Orthorhombic CsMgAgTe2 from first principles

CsMgAgTe2 was built from CsMgAgS2 (Cmme; itself a constructed crystal) by replacing S by Te.

We optimised the atoms and lattice with plane-wave r2SCAN in our DFT code, keeping the symmetry. We then ran the hybrid HSE06 (our DFT code) on the result. For comparison we relaxed it with PBEsol (our DFT code) and the machine-learned potential SevenNet-0.

Computing times, on virtual CPUs of a shared AMD EPYC server
Method | k-points | One run
r2SCAN (our DFT code) | 4×4×4 | 62 s on 1 CPU
PBEsol (our DFT code) | 4×4×4 | 51 s on 1 CPU
r2SCAN+D3(BJ) (our DFT code) | 4×4×4 | 33 s on 1 CPU
HSE06 (our DFT code) | 3×3×2 | 40 s on 2 CPUs
HSEsol (VASP) | 3×3×2 | not given
HSE06+BSE (VASP) | 5×5×4 | not given
SevenNet-0 | n/a | under 1 s on 1 CPU
One run is the wall time to compute the 10-atom cell from scratch, at fixed geometry with those k-points, plus any analysis of its bands, orbitals and charges, which differs between methods. The time of a method with +BSE in its name includes its semilocal bands and screening, but not the run whose gap it borrows.

Spin-orbit coupling is left out of the properties listed below, though the crystal holds Te.

Property | Method and value
Band gap (eV) | r2SCAN gives 2.68, HSE06 gives 3.05, PBEsol gives 2.11
Formation energy (eV/atom) | r2SCAN gives −0.918, PBEsol gives −0.722, SevenNet-0 gives −0.804
Volume per atom (Å³) | r2SCAN gives 36.71, PBEsol gives 34.66, SevenNet-0 gives 38.38
Bulk modulus (GPa) | PBEsol gives 17, SevenNet-0 gives 11
Harmonic-mean electron mass (m_e) | r2SCAN gives 0.371, PBEsol gives 0.334
Harmonic-mean hole mass (m_e) | PBEsol gives 0.69

In r2SCAN the gap is indirect; the valence edge is mainly Te p. Excitons were added by the Bethe-Salpeter equation (HSE06+BSE, in VASP), on r2SCAN bands moved rigidly to the gap of HSE06. The equation's k-mesh and limited bands can put its refractive index 5% off, or 10% near the absorption edge. HSE06's gap is often 1 to 3 eV too narrow in a wide-gap crystal, and about 1 eV in a thin film, which puts the excitons too low by as much, and an index up to 15% too high. In HSE06+BSE, the mean refractive index at 589 nm is 2.63.

At 0 K, r2SCAN finds it unstable, with imaginary vibration at the zone centre (down to 27i cm⁻¹).

The crystal is orthorhombic (Cmme). Its primitive cell in extended XYZ format, in Å:
10
Lattice="0 3.3824 -7.842 0 3.3824 7.842 6.9207 0 0" pbc="T T T"
Mg 3.46 1.691 0
Mg 3.46 5.074 0
Te 4.923 3.382 -6.115
Te 1.997 3.382 6.115
Te 4.923 3.382 -1.727
Te 1.997 3.382 1.727
Ag 0 0 0
Ag 0 3.382 0
Cs 1.582 3.382 -3.921
Cs 5.338 3.382 3.921

Mg has 4 Te at 2.83 Å.